Relaxed structures: MgAl2S4 on MoSTe

In the stack, the two sheets are strained by up to about 3% to share a cell.

The stack (Al14Mg7Mo9S37Te9), relaxed in r2SCAN+rVV10:
76
Lattice="9.897 0 0 -4.9485 8.5711 0 0 0 30.0948" pbc="T T F"
S 0 1.904 6.978
S 3.296 1.902 6.974
S 6.6 1.906 6.973
S -1.65 4.764 6.978
S 1.649 4.762 6.978
S 4.946 4.765 6.976
S -3.301 7.618 6.978
S 0.002 7.617 6.976
S 3.302 7.619 6.978
Mo 0.001 0.001 8.468
Mo 6.601 0.001 8.46
Mo -1.647 2.861 8.462
Mo 1.648 2.856 8.463
Mo 4.946 2.858 8.455
Mo 0 5.713 8.465
Mo 3.296 5.716 8.465
Mo 6.596 5.714 8.465
Mo -1.649 8.566 8.461
Te 0 1.907 10.381
Te 3.302 1.898 10.368
Te 6.596 1.912 10.365
Te -1.653 4.765 10.38
Te 1.648 4.759 10.381
Te 4.94 4.758 10.374
Te -3.297 7.616 10.383
Te 0.008 7.621 10.374
Te 3.3 7.624 10.381
S 0.308 0.169 14.128
S 6.671 1.39 14.145
S 3.136 2.625 14.144
S -0.395 3.843 14.129
S 5.972 5.069 14.137
S 2.432 6.293 14.132
S -1.111 7.519 14.136
Al 4.548 0.987 15.068
Al 1.014 2.21 15.067
Al 7.382 3.435 15.068
Al 3.846 4.663 15.071
Al 0.311 5.885 15.063
Al -3.227 7.109 15.069
Al 3.14 8.332 15.069
S 4.545 0.989 17.225
S 1.011 2.21 17.225
S 7.386 3.427 17.226
S 3.846 4.66 17.228
S 0.317 5.887 17.222
S -3.229 7.104 17.226
S 3.139 8.339 17.227
Mg 0.312 0.171 18.612
Mg 6.664 1.391 18.614
Mg 3.129 2.615 18.606
Mg -0.389 3.849 18.616
Mg 5.975 5.054 18.606
Mg 2.44 6.301 18.606
Mg -1.103 7.512 18.597
S 2.432 0.575 19.974
S 8.789 1.806 19.976
S 5.254 3.024 19.973
S 1.725 4.256 19.972
S -1.81 5.478 19.976
S 4.556 6.699 19.972
S 1.014 7.923 19.975
Al 2.431 0.579 22.136
Al 8.793 1.802 22.138
Al 5.26 3.026 22.135
Al 1.723 4.251 22.135
Al -1.812 5.476 22.138
Al 4.551 6.702 22.134
Al 1.018 7.924 22.137
S 0.312 0.17 23.063
S 6.672 1.394 23.063
S 3.138 2.621 23.06
S -0.397 3.843 23.063
S 5.963 5.067 23.059
S 2.433 6.29 23.06
S -1.104 7.516 23.06
